Relaxed structures from a DFT study of the reaction O-SiCl3* + NH3 → O-SiCl2(NH2)* + HCl (co-reactant's ligand exchange; following O-H* + SiCl4 → O-SiCl3* + HCl; the grafted Si is bonded to one O of the surface) on α-cristobalite SiO2(101) with 4.9 single silanols per nm²

They can include metastable forms and reference structures, such as a clean host or a free molecule. Learned potentials proposed many of the starting structures, and made any amorphous part.

A slab (Cl2H17NO64Si33), relaxed in r2SCAN+rVV10 with the first 40 atoms held:
117
Lattice="12.8567 0 0 -2.0524 12.6918 0 0 0 25" pbc="T T F"
H 7.08 2.814 6
H 3.353 5.987 6
H -0.375 9.16 6
H 8.755 12.333 6
H 1.73 0.184 6.474
H 10.859 3.357 6.474
H 7.132 6.53 6.474
H 3.405 9.703 6.474
O 5.86 1.102 7.332
O 2.133 4.275 7.332
O 11.262 7.448 7.332
O 7.535 10.621 7.332
Si 6.589 2.542 7.355
Si 2.862 5.715 7.355
Si -0.866 8.888 7.355
Si 8.264 12.061 7.355
Si 2.254 0.294 7.843
O 9.266 0.518 7.774
Si 11.383 3.467 7.843
O 5.539 3.691 7.774
Si 7.656 6.64 7.843
O 1.812 6.864 7.774
Si 3.929 9.813 7.843
O 10.942 10.037 7.774
O 0 2.816 7.898
O 9.129 5.989 7.898
O 5.402 9.162 7.898
O 1.675 12.335 7.898
Si 5.232 0.017 8.345
O 2.383 1.84 8.29
Si 1.505 3.19 8.345
O 11.512 5.013 8.29
Si 10.634 6.363 8.345
O 7.785 8.186 8.29
Si 6.907 9.536 8.345
O 4.058 11.358 8.29
O 7.806 2.577 8.414
O 4.078 5.75 8.414
O 0.351 8.923 8.414
O 9.48 12.096 8.414
Si 10.774 11.237 8.847
Si 9.108 1.719 8.851
O 10.407 2.677 8.864
Si 5.378 4.892 8.855
O 6.68 5.848 8.863
Si 1.65 8.064 8.854
O 2.952 9.022 8.864
O -0.774 12.186 8.867
O 5.247 0.648 9.833
O 1.528 3.824 9.826
O 10.665 7.006 9.823
O 6.929 10.181 9.823
O 8.936 1.139 10.348
O 10.523 10.657 10.332
O 5.196 4.325 10.357
O 1.465 7.492 10.354
O 9.233 5.318 11.229
O 5.504 8.49 11.23
Si 4.607 0.403 11.293
O 0.126 2.13 11.26
Si 0.886 3.561 11.279
Si 10.006 6.74 11.266
Si 6.278 9.912 11.269
O 1.766 11.676 11.255
O -0.149 4.756 11.622
O 8.977 7.933 11.614
O 5.25 11.101 11.636
O 3.598 1.603 11.668
Si 11.054 10.827 11.848
Si 9.432 1.343 11.878
Si 5.689 4.522 11.89
Si 1.948 7.682 11.889
O -0.332 10.17 11.965
O 10.903 0.727 12.119
O 7.164 3.909 12.113
O 3.427 7.086 12.121
O 9.547 2.907 12.259
O 5.805 6.085 12.281
O 2.05 9.247 12.288
Si 1.18 10.6 12.308
O -1.639 12.38 12.255
O 5.782 0.401 12.406
Si 12.454 1.079 12.384
O 2.053 3.603 12.393
Si 8.71 4.281 12.366
O 11.168 6.759 12.391
Si 4.971 7.463 12.374
O 7.447 9.935 12.386
O 8.376 0.565 12.822
Si 3.369 2.75 12.801
O 4.654 3.735 12.847
Si -0.371 5.894 12.754
O 0.907 6.882 12.834
Si 8.755 9.062 12.755
O 10.04 10.043 12.835
Si 5.064 12.249 12.763
O 8.926 4.964 13.831
O 5.172 8.172 13.829
O 1.271 11.297 13.762
O -0.181 1.73 13.858
H 0.714 1.666 14.22
O 3.009 2.114 14.239
H 9.824 4.906 14.184
O -0.728 5.202 14.185
H 6.07 8.141 14.187
O 8.395 8.358 14.177
O 4.833 11.586 14.232
H 4.894 10.627 14.308
H -0.269 4.389 14.416
H 8.793 7.501 14.365
H 3.607 1.475 14.692
Si 1.402 11.443 15.349
H 3.343 12.679 15.339
N 4.437 0.116 15.66
Cl 2.133 9.693 16.099
Cl -0.423 11.806 16.167
H 4.444 0.449 16.615

A slab (Cl2H17NO64Si33), relaxed in r2SCAN+rVV10 with the first 40 atoms held:
117
Lattice="12.8567 0 0 -2.0524 12.6918 0 0 0 25" pbc="T T F"
H 7.08 2.814 6
H 3.353 5.987 6
H -0.375 9.16 6
H 8.755 12.333 6
H 1.73 0.184 6.474
H 10.859 3.357 6.474
H 7.132 6.53 6.474
H 3.405 9.703 6.474
O 5.86 1.102 7.332
O 2.133 4.275 7.332
O 11.262 7.448 7.332
O 7.535 10.621 7.332
Si 6.589 2.542 7.355
Si 2.862 5.715 7.355
Si -0.866 8.888 7.355
Si 8.264 12.061 7.355
Si 2.254 0.294 7.843
O 9.266 0.518 7.774
Si 11.383 3.467 7.843
O 5.539 3.691 7.774
Si 7.656 6.64 7.843
O 1.812 6.864 7.774
Si 3.929 9.813 7.843
O 10.942 10.037 7.774
O 0 2.816 7.898
O 9.129 5.989 7.898
O 5.402 9.162 7.898
O 1.675 12.335 7.898
Si 5.232 0.017 8.345
O 2.383 1.84 8.29
Si 1.505 3.19 8.345
O 11.512 5.013 8.29
Si 10.634 6.363 8.345
O 7.785 8.186 8.29
Si 6.907 9.536 8.345
O 4.058 11.358 8.29
O 7.806 2.577 8.414
O 4.078 5.75 8.414
O 0.351 8.923 8.414
O 9.48 12.096 8.414
Si 5.379 4.895 8.848
Si 10.774 11.239 8.848
Si 9.103 1.72 8.851
O 10.41 2.67 8.866
O 6.682 5.849 8.862
Si 1.649 8.064 8.854
O 2.952 9.019 8.865
O -0.773 12.187 8.868
O 5.242 0.639 9.84
O 1.549 3.786 9.844
O 10.681 6.999 9.823
O 6.96 10.172 9.823
O 8.879 1.161 10.349
O 5.192 4.339 10.347
O 10.525 10.674 10.342
O 1.449 7.492 10.353
O 9.316 5.255 11.231
O 5.533 8.469 11.222
Si 4.638 0.365 11.313
O 0.169 2.083 11.306
Si 0.948 3.509 11.314
Si 10.061 6.692 11.274
Si 6.324 9.881 11.269
O 1.831 11.618 11.267
O 9.003 7.852 11.643
O 5.303 11.069 11.635
O 3.615 1.535 11.734
O -0.095 4.694 11.661
Si 9.426 1.298 11.866
Si 5.728 4.512 11.865
Si 1.977 7.633 11.878
O -0.302 10.155 11.926
Si 11.07 10.784 11.856
O 10.9 0.651 11.967
O 7.205 3.878 12.017
O 3.465 7.033 12.028
O 9.562 2.844 12.329
O 5.858 6.069 12.3
O 2.071 9.191 12.322
Si 1.211 10.553 12.307
O 5.828 0.359 12.408
Si 12.418 1.023 12.367
O 2.106 3.519 12.433
Si 8.741 4.233 12.356
O 11.238 6.715 12.38
Si 4.996 7.431 12.351
O 7.492 9.871 12.384
O -1.665 12.321 12.359
O 8.422 0.493 12.842
O 4.708 3.731 12.821
Si -0.314 5.843 12.783
O 0.979 6.811 12.844
Si 8.792 8.991 12.774
O 10.092 9.95 12.835
Si 5.093 12.194 12.776
Si 3.456 2.712 12.856
O 8.989 4.875 13.834
O 5.235 8.08 13.826
O 1.274 11.261 13.767
O 12.564 1.584 13.889
H 8.661 5.765 14.011
H 4.919 8.977 13.995
H -0.386 2.527 14.064
O -0.571 5.134 14.224
O 8.54 8.266 14.209
O 4.89 11.381 14.172
O 3.406 2.165 14.358
H 11.363 5.13 14.505
H 7.625 8.293 14.512
H 2.827 1.44 14.668
H 4.285 11.73 14.833
H 1.019 0.226 14.945
Si 0.691 11.317 15.262
N 1.872 0.068 15.476
Cl -0.372 9.612 15.599
H 1.741 0.389 16.426
Cl 2.263 11.383 16.567
